Relaxed structures: amorphous Si62Al30Zn8 oxide

A learned potential made each cell by melting and quenching, and DFT then relaxed it at 0 K.

A cell of the glass, with its volume free (Al10O62Si22Zn3), relaxed in r2SCAN+rVV10:
97
Lattice="10.7955 0 0 0 10.7955 0 0 0 10.7955" pbc="T T T"
O 10.107 7.277 0.024
Si 0.516 8.436 0.044
O 10.523 1.204 0.08
Al 3.688 7.678 0.261
O 8.375 2.821 0.394
O 1.939 7.779 0.432
O 3.009 1.381 0.603
O 5.976 1.437 0.607
Si 7.738 5.845 0.924
O 7.468 7.513 1.098
O 0.052 9.573 1.068
O 6.39 5.072 1.286
Si 10.257 0.241 1.375
O 2.909 4.954 1.422
Al 7.578 1.713 1.504
Al 4.418 1.483 1.613
O 4.83 7.651 1.604
O 9.019 5.321 1.707
O 8.706 0.416 1.785
O 4.553 3.188 2.24
Si 6.274 8.018 2.185
O 10.555 3.293 2.265
O 0.438 0.778 2.574
Al 6.031 4.022 2.587
O 6.362 9.586 2.578
Si 3.192 4.04 2.718
O 7.206 2.72 2.936
O 2.219 2.786 2.894
Si 9.934 4.665 2.859
O 4.563 0.572 3.059
Si 0.725 2.271 3.07
O 0.408 5.692 3.062
O 6.811 7.234 3.52
Si 5.546 10.351 3.786
O 3.505 4.866 4.022
O 9.408 7.058 4.146
O 9.111 4.312 4.188
O 6.175 4.618 4.236
Si 0.194 6.769 4.266
O 0.986 8.189 4.26
Al 7.602 3.576 4.524
O 6.645 0.359 4.73
O 0.467 2.323 4.676
Si 7.943 7.489 4.666
O 4.814 9.26 4.724
O 8.149 9.067 4.954
O 9.238 0.752 5.078
Al 4.733 5.2 5.215
Si 7.973 10.558 5.445
O 0.974 10.649 5.455
Si 10.76 1.094 5.566
O 0.667 5.97 5.591
Si 1.237 9.055 5.626
O 4.507 6.825 5.766
O 7.527 6.713 5.981
Si 4.281 8.385 5.992
O 7.4 3.114 6.226
O 2.701 8.764 6.192
O 4.88 4.043 6.542
O 0.059 8.607 6.67
Si 0.261 5.302 6.989
O 10.588 1.695 7.115
O 9.494 4.975 7.123
O 7.997 10.686 7.061
Zn 8.474 1.971 7.327
Si 6.213 3.675 7.323
O 1.121 3.964 7.285
O 5.043 8.926 7.326
Al 8.184 6.071 7.428
O 6.787 5.081 7.986
O 0.632 6.444 8.136
Si 10.668 7.903 8.103
Si 0.607 2.736 8.186
O 9.072 7.455 8.258
O 6.321 2.543 8.456
Al 8.046 10.412 8.806
Si 5.432 9.01 8.891
O 1.732 1.949 8.975
O 4.138 1.059 9.072
O 8.549 1.261 9.134
O 6.295 10.428 9.132
O 10.196 3.199 9.197
O 6.548 7.826 9.198
O 0.531 8.846 9.236
Zn 5.851 5.968 9.462
Al 5.757 1.303 9.565
Si 3.082 1.921 9.877
O 4.225 8.863 9.908
O 3.773 3.441 10.045
O 1.564 4.666 10.034
Al 8.306 7.747 10.004
O 8.711 9.414 9.966
O 7.974 5.91 10.128
Si 9.42 2.162 10.195
O 4.025 6.067 10.18
Zn 0.173 5.721 10.354
Si 3.049 4.785 10.597

A cell of the glass, with its volume free (Al12O65Si22Zn3), relaxed in r2SCAN+rVV10:
102
Lattice="10.9275 0 0 0 10.9275 0 0 0 10.9275" pbc="T T T"
Si 4.317 0.337 0.14
O 7.384 6.527 0.155
O 3.387 9.909 0.16
O 10.168 1.764 0.287
Si 7.137 8.129 0.257
Al 1.347 9.872 0.323
O 10.461 9.736 0.395
Al 2.169 4.056 0.542
Al 4.039 8.255 0.462
O 1.613 8.071 0.756
O 5.707 8.549 0.768
O 1.875 5.656 1.113
O 3.468 3.169 1.253
Si 10.251 4.363 1.361
O 8.262 8.546 1.364
O 8.39 0.131 1.499
Si 9.36 9.714 1.528
O 4.509 0.856 1.711
Al 9.11 1.762 1.664
O 0.767 3.579 1.664
Al 6.539 0.471 1.763
O 7.152 2.168 1.894
Si 2.07 6.989 1.935
O 1.509 10.642 1.919
O 3.727 7.289 1.984
O 6.23 4.816 2.148
O 10.055 5.805 2.077
Zn 7.913 6.077 2.055
O 9.262 3.421 2.254
Si 3.81 2.22 2.479
Al 4.984 6.085 2.702
Si 6.496 3.355 2.908
O 10.598 1.286 2.988
O 10.154 9.654 2.979
Al 0.892 2.609 3.141
Si 0.47 10.732 3.137
O 1.174 7.263 3.218
O 5.084 2.684 3.345
O 6.407 10.56 3.257
O 2.495 2.028 3.391
O 6.225 7.063 3.42
O 3.756 5.158 3.486
Al 10.469 6.727 3.572
O 8.745 7.116 3.647
O 7.373 3.603 4.214
Zn 9.14 3.349 4.416
O 0.132 3.569 4.416
Si 7.391 7.351 4.504
O 1.163 10.703 4.605
Si 6.606 10.262 4.806
Si 3.655 5.208 5.081
O 10.695 6.019 5.14
O 7.353 8.845 5.081
O 7.564 0.436 5.518
Si 0.58 4.724 5.545
O 4.004 6.766 5.452
O 2.173 4.781 5.569
O 5.2 10.193 5.593
O 4.781 4.267 5.736
O 7.398 6.292 5.735
Si 1.545 0.27 6.106
O 0.807 1.694 6.405
O 9.082 2.241 6.411
O 3.106 0.369 6.521
O 6.457 2.461 6.749
Si 7.659 1.409 6.803
O 10.905 4.103 6.923
Si 4.28 10.217 6.916
Si 4.189 7.303 6.969
Si 10.541 2.539 7.105
Si 5.438 3.661 7.078
O 3.538 8.766 7.096
O 0.914 10.149 7.137
Si 6.929 6.306 7.281
O 5.756 7.426 7.406
O 6.389 4.848 7.746
O 3.542 6.083 7.814
O 4.261 3.11 7.996
O 7.667 0.654 8.231
O 8.174 6.769 8.236
O 5.14 10.459 8.258
O 9.769 9.626 8.414
O 10.336 2.222 8.647
Si 0.374 10.019 8.63
Al 8.906 8.254 8.941
Al 6.6 10.585 9.179
Al 3.323 2.88 9.391
Si 3.053 6.005 9.354
O 1.456 6.148 9.357
O 1.244 8.967 9.5
O 0.838 0.358 9.658
O 7.445 8.995 9.756
O 3.749 1.363 10.043
Si 0.223 1.874 9.99
O 3.334 4.538 10.047
Zn 8.834 5.723 9.95
O 9.931 7.351 10.02
O 1.555 2.852 10.103
O 3.86 7.156 10.11
Al 0.716 7.426 10.195
O 9.911 4.436 10.739
O 5.983 0.142 10.861

A cell of the glass, with its volume free (Al10O64Si23Zn3), relaxed in r2SCAN+rVV10:
100
Lattice="11.3698 0 0 0 11.3698 0 0 0 11.3698" pbc="T T T"
O 4.325 2.442 0.331
Si 0.064 8.923 0.734
O 1.786 3.389 0.842
Si 3.206 9.421 0.778
O 3.696 10.99 0.812
Al 6.177 2.644 0.935
Zn 9.112 4.108 0.98
O 6.222 4.509 1.016
O 1.649 9.164 1.049
O 10.695 10.333 1.044
Al 3.885 1.215 1.531
O 0.092 1.498 1.452
O 10.807 5.121 1.457
O 10.688 7.775 1.605
O 7.921 2.755 1.768
O 8.464 5.972 1.809
O 4.111 8.66 1.839
Si 10.785 0.17 2.108
Si 1.322 2.41 2.061
Si 10.046 6.382 2.149
O 5.481 1.602 2.285
O 2.556 1.507 2.512
Al 6.853 5.554 2.469
O 9.283 0.573 2.57
O 5.59 6.692 2.585
Si 4.44 7.654 3.044
Si 8.53 1.921 3.064
O 0.78 3.122 3.401
O 0.318 11.098 3.367
O 3.006 6.977 3.508
O 9.584 2.897 3.799
O 10.147 6.468 3.751
Si 5.717 1.649 3.928
O 6.943 4.797 4.015
O 7.327 1.487 4.062
O 4.892 8.666 4.241
O 1.913 9.191 4.275
O 4.818 0.422 4.446
O 5.186 3.019 4.544
Si 11.016 3.132 4.539
Si 2.156 7.659 4.701
Si 1.123 10.572 4.656
Si 5.838 4.414 5.138
O 2.216 0.292 5.16
Si 10.8 6.117 5.185
O 0.882 6.882 5.232
O 11.114 4.541 5.269
O 4.65 5.488 5.337
Si 3.756 0.32 5.695
O 11.172 2.025 5.721
Si 4.551 8.797 5.792
O 0.073 10.164 5.787
O 3.258 7.675 6.027
O 3.994 10.193 6.3
O 9.843 6.462 6.389
O 6.431 4.161 6.615
O 5.859 8.385 6.606
O 4.097 1.464 6.729
Al 3.804 5.997 6.747
Si 0.177 2.058 7.308
O 2.567 5.021 7.396
Al 10.999 10.42 7.378
O 1.679 2.561 7.551
O 11.255 0.615 7.945
Al 9.07 6.105 7.874
O 7.496 6.78 7.9
Si 6.087 7.452 7.902
O 10.697 3.171 8.128
O 4.819 6.501 8.068
O 10.369 9.15 8.238
Al 6.743 4.02 8.277
Al 4.547 1.668 8.375
Si 2.347 3.787 8.37
O 8.526 4.411 8.383
O 6.329 2.226 8.536
O 3.7 3.101 9.063
Si 9.526 3.378 9.188
O 10.067 6.667 9.175
O 6.06 8.535 9.186
O 7.443 11.151 9.166
O 4.412 0.243 9.25
O 8.723 2.015 9.452
Si 10.138 8.226 9.543
Si 7.28 1.321 9.554
O 1.679 4.141 9.824
O 6.234 4.628 9.815
Al 7.412 9.625 9.924
O 8.785 8.724 10.264
O 9.977 3.928 10.625
O 0.015 8.508 10.557
Si 5.336 8.353 10.707
O 3.77 8.766 10.734
Zn 5.192 11.276 10.831
Al 3.127 3.573 10.924
O 6.684 1.441 11.071
Si 5.485 5.3 11.059
Zn 0.392 4.499 11.226
O 3.919 5.099 11.151
O 5.797 6.9 11.177
O 6.234 9.61 11.295

A cell of the glass, with its volume free (Al12O66Si23Zn2), relaxed in r2SCAN+rVV10:
103
Lattice="11.2634 0 0 0 11.2634 0 0 0 11.2634" pbc="T T T"
O 8.608 1.957 0.104
Si 2.993 4.039 0.113
O 5.121 8.929 0.386
O 2.406 9.497 0.415
O 2.554 5.56 0.545
Al 3.955 10.318 0.5
O 0.936 7.493 0.872
O 9.328 5.335 1.237
O 0.248 9.996 1.207
O 3.618 3.199 1.329
Si 1.425 8.863 1.533
Si 8.65 1.751 1.705
Zn 11.13 5.457 1.899
O 10.152 1.067 1.981
Si 5.333 8.77 2.052
O 7.532 0.732 2.223
O 9.247 9.817 2.241
O 4.379 10.236 2.267
Si 10.482 10.784 2.288
O 8.549 3.196 2.486
O 6.757 9.132 2.541
Si 8.535 4.814 2.599
O 4.819 7.371 2.593
O 7.164 5.567 2.794
Si 3.989 3.173 2.896
O 1.298 5.442 2.968
O 1.93 8.976 3.037
Al 7.798 10.429 2.972
O 4.549 1.731 3.254
O 4.734 4.508 3.278
Al 5.595 5.993 3.376
O 0.061 10.655 3.649
Al 4.358 0.105 3.732
O 2.513 3.216 3.796
O 9.638 5.321 3.755
O 2.552 0.123 4.146
Si 1.476 10.122 4.142
Si 1.894 4.775 4.263
O 7.897 10.515 4.677
Al 1.982 1.792 4.854
O 2.977 5.659 5.023
O 5.3 10.814 5.015
O 0.321 1.529 5.111
Si 9.714 6.249 5.117
O 10.975 7.308 5.064
O 5.687 6.441 5.199
O 8.315 7.044 5.157
O 0.793 4.272 5.323
O 1.373 9.384 5.541
Si 6.694 10.358 5.711
Al 4.346 5.482 6.034
Si 6.938 7.263 5.989
O 5.002 3.93 6.135
O 6.488 8.787 6.095
Si 0.531 8.149 6.201
O 9.21 1.189 6.266
O 2.809 2.077 6.29
O 10.016 5.352 6.449
Si 10.781 1.456 6.5
Si 0.042 4.384 6.748
O 7.046 2.494 6.83
O 1.723 7.328 6.932
O 7.076 11.154 7.097
O 10.863 2.933 7.223
Si 7.955 1.252 7.277
O 10.842 8.743 7.342
Si 5.734 3.238 7.38
O 7.153 6.65 7.432
O 0.098 0.327 7.479
Si 3.256 1.587 7.734
O 3.465 11.225 7.675
O 3.713 5.851 7.784
O 1.071 5.003 7.862
Si 2.101 6.242 8.04
O 4.697 2.206 8.104
Al 0.14 10.095 8.261
O 6.133 4.363 8.463
O 8.476 1.499 8.807
O 2.11 1.953 8.831
O 4.228 8.938 8.954
Si 3.391 10.31 8.985
Al 7.382 6.929 9.091
Al 4.879 5.279 9.167
O 1.742 9.996 9.157
O 1.938 6.823 9.564
O 7.221 8.701 9.556
O 9.024 4.008 9.831
O 5.736 6.674 9.827
O 10.821 2.114 9.851
Si 9.228 2.414 9.931
O 10.637 9.9 9.887
O 8.901 6.806 9.956
Al 5.528 8.441 9.973
Zn 9.07 8.874 9.984
Si 1.144 2.025 10.133
O 3.976 4.252 10.162
O 3.96 11.14 10.283
Al 9.568 5.376 10.698
Al 0.9 10.388 10.749
O 0.032 5.532 10.94
O 1.606 3.324 10.974
Si 1.401 6.345 11.02
O 1.331 0.735 11.071

A cell of the glass, with its volume free (Al10O62Si22Zn3), relaxed in r2SCAN+rVV10:
97
Lattice="11.3333 0 0 0 11.3333 0 0 0 11.3333" pbc="T T T"
O 10.714 6.139 0.091
O 0.411 2.014 0.578
Si 1.589 3.137 0.73
O 1.244 7.892 0.821
O 1.366 10.726 0.807
Al 8.649 0.689 0.94
O 4.82 3.829 0.853
O 8.15 10.263 0.859
O 3.53 9.151 0.953
O 10.273 0.048 1.108
Al 4.32 2.091 1.099
Si 6.559 9.882 1.08
O 6.176 8.342 1.183
Al 9.769 9.645 1.153
Si 1.993 9.314 1.339
Si 0.446 0.613 1.371
O 6.405 5.492 1.445
O 0.999 4.491 1.456
Al 10.658 5.144 1.494
O 3.822 6.315 1.491
O 2.721 2.454 1.618
O 9.107 4.396 1.651
Al 4.555 7.968 1.669
Si 4.815 5.085 1.918
Zn 1.699 6.284 2.244
O 7.989 1.318 2.444
O 5.355 1.688 2.43
Al 7.846 5.272 2.46
O 6.247 10.603 2.503
O 9.971 9.341 2.794
O 0.601 0.932 2.935
O 10.988 6.279 2.875
O 1.771 9.26 2.923
Si 6.501 0.783 3.046
Zn 8.851 2.932 3.255
O 8.423 6.717 3.326
O 4.68 4.957 3.495
O 4.382 8.003 3.485
O 7.45 4.194 3.796
O 10.534 3.342 3.925
Si 9.917 6.749 4.008
O 2.254 6.756 4.077
Al 2.735 8.5 4.101
Al 4.51 6.442 4.361
Si 10.03 9.604 4.369
Si 0.882 0.521 4.455
O 2.443 0.1 4.615
O 6.733 0.718 4.644
O 11.2 10.628 4.831
O 10.27 8.066 4.891
O 8.626 10.187 4.952
Zn 7.633 5.55 5.105
O 9.74 5.564 5.18
Si 10.762 4.174 5.27
O 6.073 6.661 5.399
O 0.922 4.736 5.477
O 0.74 1.681 5.605
Si 7.758 0.007 5.698
Al 1.871 6.161 5.714
O 2.67 9.116 5.698
O 3.747 6.48 6.002
Si 2.839 10.68 6.008
O 8.766 1.152 6.23
O 4.393 10.971 6.316
O 10.099 3.443 6.566
Si 5.157 7.062 6.724
O 6.905 10.673 6.909
O 1.24 7.038 7.038
O 5.263 8.606 7.142
Si 1.036 1.372 7.2
O 1.896 11.316 7.196
Si 9.591 2.084 7.275
Si 5.401 10.235 7.334
O 10.883 1.262 7.854
O 5.489 6.073 7.926
O 1.856 2.523 7.999
O 8.617 2.537 8.457
Si 1.531 6.628 8.545
O 3.73 4.255 8.731
O 1.217 5.025 8.708
O 4.946 10.686 8.822
O 3.129 6.805 8.922
Si 2.191 3.76 8.987
Si 4.346 5.737 9.047
O 6.499 1.294 9.359
O 0.677 7.522 9.569
Si 7.694 2.318 9.751
Si 5.384 0.34 10.051
O 7.121 3.736 10.232
O 5.13 5.858 10.417
O 2.079 3.427 10.557
O 4.377 1.271 10.896
O 8.533 1.66 10.936
Si 0.022 7.537 11.037
Al 6.095 4.672 11.144
O 5.976 10.649 11.147
O 10.321 8.745 11.18

A cell of the glass, with its volume free (Al10O62Si22Zn3), relaxed in r2SCAN+rVV10:
97
Lattice="10.9717 0 0 0 10.9717 0 0 0 10.9717" pbc="T T T"
O 3.273 7.316 0.01
O 7.688 9.439 0.22
O 6.509 0.832 0.31
Al 0.85 8.236 0.733
O 1.634 9.776 0.67
O 3.8 0.444 0.831
Si 10.077 1.76 1.192
O 6.441 3.839 1.242
O 10.077 8.349 1.303
Al 7.657 10.886 1.301
O 9.41 0.337 1.357
Si 1.906 3.269 1.422
O 5.43 7.063 1.537
Si 3.773 7.516 1.507
Si 2.861 10.321 1.536
O 9.251 2.993 1.769
O 1.315 4.709 1.824
Al 5.104 5.224 1.754
O 0.776 2.073 2.014
O 3.815 9.049 2.01
O 3.296 2.954 2.083
O 1.644 7.454 2.098
O 3.509 6.034 2.346
Al 7.638 2.971 2.359
O 7.901 7.462 2.401
Al 6.375 8.226 2.598
O 6.561 10.005 2.564
O 7.354 1.278 2.704
Si 1.87 5.966 2.67
Si 9.422 7.766 2.731
O 2.25 0.052 2.899
O 10.191 6.421 3.219
O 5.07 4.264 3.271
Si 1.366 1.263 3.423
O 4.907 1.087 3.542
Si 6.327 0.339 3.603
Al 4.072 2.596 3.629
O 7.505 3.636 4.01
O 5.499 7.929 4.034
O 9.521 8.837 3.971
O 10.94 0.909 4.095
O 1.497 5.738 4.196
O 2.322 2.267 4.378
Si 6.109 4.253 4.538
Si 10.906 5.975 4.648
O 6.857 10.948 5.048
O 6.353 5.676 5.184
O 5.093 3.132 5.275
O 10.303 4.654 5.258
Si 5.351 7.028 5.319
Si 10.013 8.669 5.522
Zn 8.984 3.438 5.631
O 3.901 6.427 5.593
O 10.935 7.338 5.564
Si 10.522 0.718 5.683
O 9.032 1.356 5.899
O 10.649 10.097 5.972
Al 1.947 2.61 6.21
Al 7.446 0.677 6.522
O 0.623 1.573 6.48
O 1.859 4.372 6.553
O 5.942 7.833 6.593
O 8.853 8.431 6.636
Si 4.947 2.537 6.868
O 3.421 2.159 6.977
O 7.777 3.49 7.049
Zn 3.709 5.35 7.049
O 6.051 1.478 7.188
O 5.239 4.008 7.637
O 7.179 5.882 7.928
O 7.908 10.612 7.871
Si 6.881 4.313 8.035
Si 1.234 4.798 7.998
Si 6.271 7.208 8.033
Si 8.558 9.136 8.059
O 0.012 5.827 8.263
O 0.741 3.324 8.524
O 7.21 8.344 8.733
O 2.612 5.348 8.758
O 4.913 6.783 8.766
O 9.628 9.111 9.238
O 4.91 10.767 9.5
O 6.896 3.876 9.608
Zn 6.647 10.125 9.614
Si 10.495 6.119 9.845
Al 3.763 6.122 9.858
Si 0.377 3.246 10.082
O 9.036 6.681 10.206
O 4.778 2.418 10.383
O 0.63 7.126 10.422
O 10.611 4.611 10.497
O 10.515 1.98 10.619
Si 4.966 0.815 10.72
Si 5.75 3.645 10.702
Al 8.993 8.363 10.725
O 1.837 3.127 10.814
O 4.685 4.933 10.939
